Relaxed surfaces of Ag3CdIn (P21/m)

Miller indices refer to the conventional cell with roughly a = 5.3 Å, b = 4.8 Å, c = 8.0 Å, beta = 108.0°. A slab's termination, or an adsorbate's site, needn't be the most stable one. Unless it was free, the lattice is the bulk crystal's, which may come from another functional.

A (10-3) slab (24 Ag, 8 Cd and 8 In atoms), relaxed in RPBE:
40
Lattice="4.9401 0 0 0 15.4922 0 0 0 23.4339" pbc="T T F"
In 3.705 8.527 7.322
Cd 3.705 14.799 7.382
Ag 3.705 2.348 7.474
In 1.235 3.912 7.533
Ag 3.705 5.506 7.505
Ag 3.705 11.607 7.516
Cd 1.235 13.088 7.7
Ag 1.235 0.861 8.002
Ag 1.235 6.992 8.084
Ag 1.235 10.084 8.136
Ag 3.705 0.841 10.022
In 3.705 3.901 10.056
Ag 3.705 7.004 10.082
Cd 3.705 10.208 10.112
Ag 3.705 13.214 10.124
In 1.235 14.784 10.605
Ag 1.235 2.382 10.692
Ag 1.235 5.44 10.72
Cd 1.235 8.483 10.687
Ag 1.235 11.745 10.768
Ag 3.705 2.347 12.666
Cd 3.705 5.609 12.747
Ag 3.705 8.653 12.714
Ag 3.705 11.71 12.742
In 3.705 14.801 12.829
Ag 1.235 0.878 13.31
Cd 1.235 3.884 13.322
Ag 1.235 7.088 13.352
In 1.235 10.191 13.378
Ag 1.235 13.251 13.412
Ag 3.705 4.008 15.298
Ag 3.705 7.1 15.349
Ag 3.705 13.231 15.432
Cd 3.705 1.004 15.734
Ag 1.235 2.485 15.918
Ag 1.235 8.587 15.929
In 3.705 10.18 15.901
Ag 1.235 11.745 15.96
In 1.235 5.565 16.112
Cd 1.235 14.785 16.051

A (10-3) slab with OH added as an adsorbate (48 Ag, 16 Cd, 1 H, 16 In and 1 O atoms), relaxed in RPBE with the first 40 atoms held:
82
Lattice="9.8802 0 0 0 15.4922 0 0 0 23.4339" pbc="T T F"
In 3.705 8.527 6.072
In 8.645 8.527 6.072
Cd 3.705 14.799 6.132
Cd 8.645 14.799 6.132
Ag 3.705 2.348 6.224
Ag 8.645 2.348 6.224
In 1.235 3.912 6.283
In 6.175 3.912 6.283
Ag 3.705 5.506 6.255
Ag 8.645 5.506 6.255
Ag 3.705 11.607 6.266
Ag 8.645 11.607 6.266
Cd 1.235 13.088 6.45
Cd 6.175 13.088 6.45
Ag 1.235 0.861 6.752
Ag 6.175 0.861 6.752
Ag 1.235 6.992 6.834
Ag 6.175 6.992 6.834
Ag 1.235 10.084 6.886
Ag 6.175 10.084 6.886
Ag 3.705 0.841 8.772
Ag 8.645 0.841 8.772
In 3.705 3.901 8.806
In 8.645 3.901 8.806
Ag 3.705 7.004 8.832
Ag 8.645 7.004 8.832
Cd 3.705 10.208 8.862
Cd 8.645 10.208 8.862
Ag 3.705 13.214 8.874
Ag 8.645 13.214 8.874
Ag 1.235 2.382 9.442
Ag 6.175 2.382 9.442
Cd 1.235 8.483 9.437
Cd 6.175 8.483 9.437
In 1.235 14.784 9.355
In 6.175 14.784 9.355
Ag 1.235 5.44 9.47
Ag 6.175 5.44 9.47
Ag 1.235 11.745 9.518
Ag 6.175 11.745 9.518
Ag 8.63 2.348 11.424
Ag 3.709 2.357 11.434
Ag 3.685 8.657 11.42
Ag 8.658 8.658 11.424
Cd 3.699 5.607 11.464
Cd 8.643 5.614 11.468
Ag 3.691 11.707 11.512
Ag 8.652 11.708 11.512
In 3.703 14.825 11.606
In 8.639 14.821 11.607
Cd 1.224 3.864 12.049
Ag 1.23 0.874 12.078
Ag 6.17 0.882 12.066
Cd 6.174 3.9 12.093
Ag 6.165 7.092 12.067
In 6.17 10.202 12.121
Ag 6.169 13.261 12.142
Ag 1.233 7.075 12.241
In 1.232 10.174 12.191
Ag 1.232 13.254 12.181
Ag 3.723 7.121 14.02
Ag 8.614 7.131 14.013
Ag 3.723 4.009 14.079
Ag 8.648 4.013 14.076
Ag 3.699 13.237 14.215
Ag 8.647 13.241 14.216
Cd 3.717 0.997 14.593
Cd 8.636 0.992 14.586
Ag 1.235 2.448 14.682
Ag 6.181 2.499 14.69
Ag 6.174 8.58 14.695
In 3.727 10.176 14.711
In 8.614 10.191 14.695
Ag 1.233 11.76 14.748
Ag 6.17 11.765 14.709
Ag 1.227 8.675 14.803
Cd 1.237 14.783 14.814
Cd 6.172 14.775 14.8
In 1.269 5.435 14.922
In 6.179 5.587 14.902
O 1.203 6.884 16.52
H 0.351 6.869 16.99

A (10-3) slab with OH added as an adsorbate (48 Ag, 16 Cd, 1 H, 16 In and 1 O atoms), relaxed in RPBE with the first 40 atoms held:
82
Lattice="9.8802 0 0 0 15.4922 0 0 0 23.4339" pbc="T T F"
In 3.705 8.527 6.072
In 8.645 8.527 6.072
Cd 3.705 14.799 6.132
Cd 8.645 14.799 6.132
Ag 3.705 2.348 6.224
Ag 8.645 2.348 6.224
In 1.235 3.912 6.283
In 6.175 3.912 6.283
Ag 3.705 5.506 6.255
Ag 8.645 5.506 6.255
Ag 3.705 11.607 6.266
Ag 8.645 11.607 6.266
Cd 1.235 13.088 6.45
Cd 6.175 13.088 6.45
Ag 1.235 0.861 6.752
Ag 6.175 0.861 6.752
Ag 1.235 6.992 6.834
Ag 6.175 6.992 6.834
Ag 1.235 10.084 6.886
Ag 6.175 10.084 6.886
Ag 3.705 0.841 8.772
Ag 8.645 0.841 8.772
In 3.705 3.901 8.806
In 8.645 3.901 8.806
Ag 3.705 7.004 8.832
Ag 8.645 7.004 8.832
Cd 3.705 10.208 8.862
Cd 8.645 10.208 8.862
Ag 3.705 13.214 8.874
Ag 8.645 13.214 8.874
Ag 1.235 2.382 9.442
Ag 6.175 2.382 9.442
Cd 1.235 8.483 9.437
Cd 6.175 8.483 9.437
In 1.235 14.784 9.355
In 6.175 14.784 9.355
Ag 1.235 5.44 9.47
Ag 6.175 5.44 9.47
Ag 1.235 11.745 9.518
Ag 6.175 11.745 9.518
Ag 3.705 2.373 11.325
Ag 8.645 2.332 11.418
Ag 8.645 8.659 11.446
Ag 3.705 11.669 11.415
Cd 3.705 5.627 11.513
Cd 8.645 5.644 11.483
Ag 3.705 8.648 11.459
Ag 8.645 11.717 11.502
In 3.705 14.782 11.592
In 8.645 14.821 11.577
Cd 1.234 3.918 12.074
Cd 6.176 3.918 12.074
Ag 1.238 7.096 12.107
Ag 6.173 7.096 12.107
In 1.235 10.186 12.139
In 6.176 10.186 12.139
Ag 1.255 0.886 12.179
Ag 6.155 0.886 12.179
Ag 1.239 13.248 12.193
Ag 6.172 13.248 12.193
Ag 8.645 4.082 14.032
Ag 3.705 12.879 14.03
Cd 3.705 1.371 14.109
Ag 8.645 7.132 14.123
Ag 3.705 7.16 14.144
Ag 3.705 4.211 14.196
Ag 8.645 13.146 14.208
Cd 8.645 1.032 14.567
Ag 1.176 2.618 14.712
Ag 6.235 2.618 14.712
Ag 1.222 8.586 14.728
Ag 6.188 8.586 14.728
Ag 1.204 11.67 14.746
Ag 6.206 11.67 14.746
In 8.645 10.109 14.809
Cd 1.252 14.708 14.827
Cd 6.158 14.708 14.827
In 3.705 10.071 14.868
In 1.213 5.627 14.957
In 6.197 5.627 14.957
O 3.705 15.082 15.583
H 3.705 15.323 16.528

A (10-3) slab with OH added as an adsorbate (48 Ag, 16 Cd, 1 H, 16 In and 1 O atoms), relaxed in RPBE with the first 40 atoms held:
82
Lattice="9.8802 0 0 0 15.4922 0 0 0 23.4339" pbc="T T F"
In 3.705 8.527 6.072
In 8.645 8.527 6.072
Cd 3.705 14.799 6.132
Cd 8.645 14.799 6.132
Ag 3.705 2.348 6.224
Ag 8.645 2.348 6.224
In 1.235 3.912 6.283
In 6.175 3.912 6.283
Ag 3.705 5.506 6.255
Ag 8.645 5.506 6.255
Ag 3.705 11.607 6.266
Ag 8.645 11.607 6.266
Cd 1.235 13.088 6.45
Cd 6.175 13.088 6.45
Ag 1.235 0.861 6.752
Ag 6.175 0.861 6.752
Ag 1.235 6.992 6.834
Ag 6.175 6.992 6.834
Ag 1.235 10.084 6.886
Ag 6.175 10.084 6.886
Ag 3.705 0.841 8.772
Ag 8.645 0.841 8.772
In 3.705 3.901 8.806
In 8.645 3.901 8.806
Ag 3.705 7.004 8.832
Ag 8.645 7.004 8.832
Cd 3.705 10.208 8.862
Cd 8.645 10.208 8.862
Ag 3.705 13.214 8.874
Ag 8.645 13.214 8.874
Ag 1.235 2.382 9.442
Ag 6.175 2.382 9.442
Cd 1.235 8.483 9.437
Cd 6.175 8.483 9.437
In 1.235 14.784 9.355
In 6.175 14.784 9.355
Ag 1.235 5.44 9.47
Ag 6.175 5.44 9.47
Ag 1.235 11.745 9.518
Ag 6.175 11.745 9.518
Ag 3.715 2.343 11.398
Ag 8.665 2.34 11.409
Cd 3.708 5.608 11.481
Cd 8.663 5.613 11.494
Ag 3.705 8.648 11.453
Ag 8.663 8.643 11.465
Ag 3.687 11.706 11.499
Ag 8.66 11.705 11.482
In 3.699 14.804 11.611
In 8.668 14.805 11.579
Ag 1.256 0.869 12.107
Ag 6.194 0.874 12.057
Cd 1.245 3.882 12.098
Cd 6.185 3.893 12.086
Ag 1.247 7.082 12.108
Ag 6.18 7.069 12.086
In 6.197 10.183 12.108
Ag 6.176 13.245 12.143
In 1.229 10.199 12.166
Ag 1.238 13.262 12.301
Ag 3.698 4.031 14.049
Ag 8.646 4.024 14.058
Ag 3.712 7.053 14.116
Ag 8.657 7.062 14.133
Ag 3.787 13.14 14.126
Ag 8.658 13.174 14.135
Cd 3.726 1.055 14.428
Cd 8.558 1.073 14.443
In 3.752 10.044 14.578
Ag 1.23 2.529 14.731
Ag 6.151 2.552 14.724
Ag 1.246 8.509 14.736
Ag 6.193 8.5 14.705
In 8.612 10.052 14.745
Ag 6.218 11.696 14.707
Ag 1.175 11.496 14.801
Cd 6.187 14.751 14.789
In 1.232 5.544 14.936
In 6.179 5.549 14.949
Cd 1.083 15.045 14.934
O 2.062 13.334 15.971
H 2.347 13.341 16.901

A (10-3) slab with O2H added as an adsorbate (48 Ag, 16 Cd, 1 H, 16 In and 2 O atoms), relaxed in RPBE with the first 40 atoms held:
83
Lattice="9.8802 0 0 0 15.4922 0 0 0 23.4339" pbc="T T F"
In 3.705 8.527 6.072
In 8.645 8.527 6.072
Cd 3.705 14.799 6.132
Cd 8.645 14.799 6.132
Ag 3.705 2.348 6.224
Ag 8.645 2.348 6.224
In 1.235 3.912 6.283
In 6.175 3.912 6.283
Ag 3.705 5.506 6.255
Ag 8.645 5.506 6.255
Ag 3.705 11.607 6.266
Ag 8.645 11.607 6.266
Cd 1.235 13.088 6.45
Cd 6.175 13.088 6.45
Ag 1.235 0.861 6.752
Ag 6.175 0.861 6.752
Ag 1.235 6.992 6.834
Ag 6.175 6.992 6.834
Ag 1.235 10.084 6.886
Ag 6.175 10.084 6.886
Ag 3.705 0.841 8.772
Ag 8.645 0.841 8.772
In 3.705 3.901 8.806
In 8.645 3.901 8.806
Ag 3.705 7.004 8.832
Ag 8.645 7.004 8.832
Cd 3.705 10.208 8.862
Cd 8.645 10.208 8.862
Ag 3.705 13.214 8.874
Ag 8.645 13.214 8.874
Ag 1.235 2.382 9.442
Ag 6.175 2.382 9.442
Cd 1.235 8.483 9.437
Cd 6.175 8.483 9.437
In 1.235 14.784 9.355
In 6.175 14.784 9.355
Ag 1.235 5.44 9.47
Ag 6.175 5.44 9.47
Ag 1.235 11.745 9.518
Ag 6.175 11.745 9.518
Ag 3.722 2.337 11.408
Ag 8.601 2.341 11.389
Cd 3.702 5.616 11.5
Cd 8.642 5.632 11.478
Ag 3.696 8.644 11.454
Ag 8.643 8.656 11.452
Ag 3.702 11.696 11.467
Ag 8.627 11.702 11.495
In 3.719 14.823 11.613
In 8.592 14.807 11.555
Ag 1.196 0.867 12.026
Cd 1.229 3.888 12.071
Cd 6.172 3.913 12.102
Ag 1.234 7.091 12.108
Ag 6.173 7.091 12.103
In 1.233 10.199 12.134
In 6.164 10.188 12.124
Ag 1.213 13.257 12.142
Ag 6.156 13.258 12.223
Ag 6.142 0.9 12.401
Ag 8.714 4.05 14.015
Ag 3.684 4.033 14.058
Ag 3.7 7.11 14.124
Ag 8.665 7.114 14.115
Ag 3.706 13.107 14.115
Ag 8.676 13.152 14.169
Cd 8.585 0.993 14.364
Cd 3.722 1.064 14.478
Ag 1.215 2.448 14.665
Ag 1.241 8.563 14.717
Ag 6.182 8.588 14.71
In 8.672 10.115 14.746
Ag 6.18 11.618 14.729
Ag 1.245 11.722 14.729
Ag 6.244 2.765 14.786
In 3.692 10.105 14.793
Cd 1.244 14.773 14.76
In 1.251 5.549 14.946
In 6.181 5.662 14.941
Cd 6.286 14.495 15.031
O 4.919 0.209 16.386
O 5.746 1.304 16.993
H 5.102 1.654 17.638

A (10-3) slab with O2H added as an adsorbate (48 Ag, 16 Cd, 1 H, 16 In and 2 O atoms), relaxed in RPBE with the first 40 atoms held:
83
Lattice="9.8802 0 0 0 15.4922 0 0 0 23.4339" pbc="T T F"
In 3.705 8.527 6.072
In 8.645 8.527 6.072
Cd 3.705 14.799 6.132
Cd 8.645 14.799 6.132
Ag 3.705 2.348 6.224
Ag 8.645 2.348 6.224
In 1.235 3.912 6.283
In 6.175 3.912 6.283
Ag 3.705 5.506 6.255
Ag 8.645 5.506 6.255
Ag 3.705 11.607 6.266
Ag 8.645 11.607 6.266
Cd 1.235 13.088 6.45
Cd 6.175 13.088 6.45
Ag 1.235 0.861 6.752
Ag 6.175 0.861 6.752
Ag 1.235 6.992 6.834
Ag 6.175 6.992 6.834
Ag 1.235 10.084 6.886
Ag 6.175 10.084 6.886
Ag 3.705 0.841 8.772
Ag 8.645 0.841 8.772
In 3.705 3.901 8.806
In 8.645 3.901 8.806
Ag 3.705 7.004 8.832
Ag 8.645 7.004 8.832
Cd 3.705 10.208 8.862
Cd 8.645 10.208 8.862
Ag 3.705 13.214 8.874
Ag 8.645 13.214 8.874
Ag 1.235 2.382 9.442
Ag 6.175 2.382 9.442
Cd 1.235 8.483 9.437
Cd 6.175 8.483 9.437
In 1.235 14.784 9.355
In 6.175 14.784 9.355
Ag 1.235 5.44 9.47
Ag 6.175 5.44 9.47
Ag 1.235 11.745 9.518
Ag 6.175 11.745 9.518
Ag 3.69 2.343 11.401
Ag 8.695 2.337 11.395
Cd 3.712 5.626 11.487
Cd 8.66 5.629 11.484
Ag 3.721 8.648 11.456
Ag 8.649 8.654 11.451
Ag 3.711 11.691 11.472
Ag 8.664 11.698 11.491
In 3.691 14.807 11.588
In 8.697 14.808 11.572
Ag 6.206 0.87 12.024
Cd 1.25 3.911 12.109
Cd 6.196 3.89 12.072
Ag 1.245 7.092 12.106
Ag 6.184 7.088 12.113
In 1.248 10.182 12.13
In 6.182 10.199 12.14
Ag 6.198 13.253 12.144
Ag 1.255 13.242 12.21
Ag 1.278 0.891 12.394
Ag 8.627 4.049 14.031
Ag 3.769 4.065 14.035
Ag 3.738 7.117 14.121
Ag 8.656 7.113 14.117
Ag 3.726 13.113 14.117
Ag 8.625 13.132 14.169
Cd 8.734 1.012 14.366
Cd 3.766 1.058 14.37
Ag 6.24 2.471 14.679
Ag 1.254 8.584 14.717
Ag 6.196 8.563 14.719
In 8.64 10.112 14.749
Ag 1.254 11.613 14.742
Ag 6.179 11.719 14.742
Ag 1.222 2.758 14.8
In 3.74 10.105 14.816
Cd 6.213 14.772 14.779
In 1.267 5.656 14.947
In 6.204 5.554 14.955
Cd 1.149 14.47 15.013
O 2.138 0.728 16.095
O 2.702 0.456 17.465
H 2.192 1.11 17.979

A (10-3) slab (48 Ag, 16 Cd and 16 In atoms), relaxed in RPBE with the first 40 atoms held:
80
Lattice="9.8802 0 0 0 15.4922 0 0 0 23.4339" pbc="T T F"
In 3.705 8.527 6.072
In 8.645 8.527 6.072
Cd 3.705 14.799 6.132
Cd 8.645 14.799 6.132
Ag 3.705 2.348 6.224
Ag 8.645 2.348 6.224
In 1.235 3.912 6.283
In 6.175 3.912 6.283
Ag 3.705 5.506 6.255
Ag 8.645 5.506 6.255
Ag 3.705 11.607 6.266
Ag 8.645 11.607 6.266
Cd 1.235 13.088 6.45
Cd 6.175 13.088 6.45
Ag 1.235 0.861 6.752
Ag 6.175 0.861 6.752
Ag 1.235 6.992 6.834
Ag 6.175 6.992 6.834
Ag 1.235 10.084 6.886
Ag 6.175 10.084 6.886
Ag 3.705 0.841 8.772
Ag 8.645 0.841 8.772
In 3.705 3.901 8.806
In 8.645 3.901 8.806
Ag 3.705 7.004 8.832
Ag 8.645 7.004 8.832
Cd 3.705 10.208 8.862
Cd 8.645 10.208 8.862
Ag 3.705 13.214 8.874
Ag 8.645 13.214 8.874
Ag 1.235 2.382 9.442
Ag 6.175 2.382 9.442
Cd 1.235 8.483 9.437
Cd 6.175 8.483 9.437
In 1.235 14.784 9.355
In 6.175 14.784 9.355
Ag 1.235 5.44 9.47
Ag 6.175 5.44 9.47
Ag 1.235 11.745 9.518
Ag 6.175 11.745 9.518
Ag 3.705 2.344 11.413
Ag 8.653 2.345 11.417
Cd 3.712 5.607 11.505
Cd 8.646 5.606 11.509
Ag 3.707 8.644 11.463
Ag 8.652 8.645 11.465
Ag 3.711 11.705 11.512
Ag 8.649 11.707 11.513
In 3.712 14.811 11.595
In 8.649 14.814 11.598
Ag 1.242 0.866 12.078
Ag 6.179 0.877 12.062
Cd 1.238 3.885 12.093
Cd 6.177 3.89 12.095
Ag 1.239 7.069 12.1
Ag 6.18 7.078 12.098
In 1.239 10.187 12.13
In 6.179 10.188 12.123
Ag 1.242 13.252 12.146
Ag 6.18 13.26 12.162
Ag 3.697 3.977 14.074
Ag 8.641 3.975 14.081
Ag 3.698 7.09 14.14
Ag 8.634 7.09 14.143
Ag 3.693 13.22 14.228
Ag 8.641 13.22 14.227
Cd 3.702 0.968 14.569
Cd 8.632 0.97 14.589
Ag 1.23 2.467 14.686
Ag 6.168 2.467 14.687
Ag 1.227 8.562 14.698
Ag 6.167 8.569 14.696
In 3.698 10.137 14.685
In 8.639 10.138 14.682
Ag 1.226 11.725 14.709
Ag 6.166 11.721 14.702
Cd 1.225 14.752 14.82
Cd 6.163 14.755 14.814
In 1.224 5.547 14.908
In 6.165 5.549 14.914
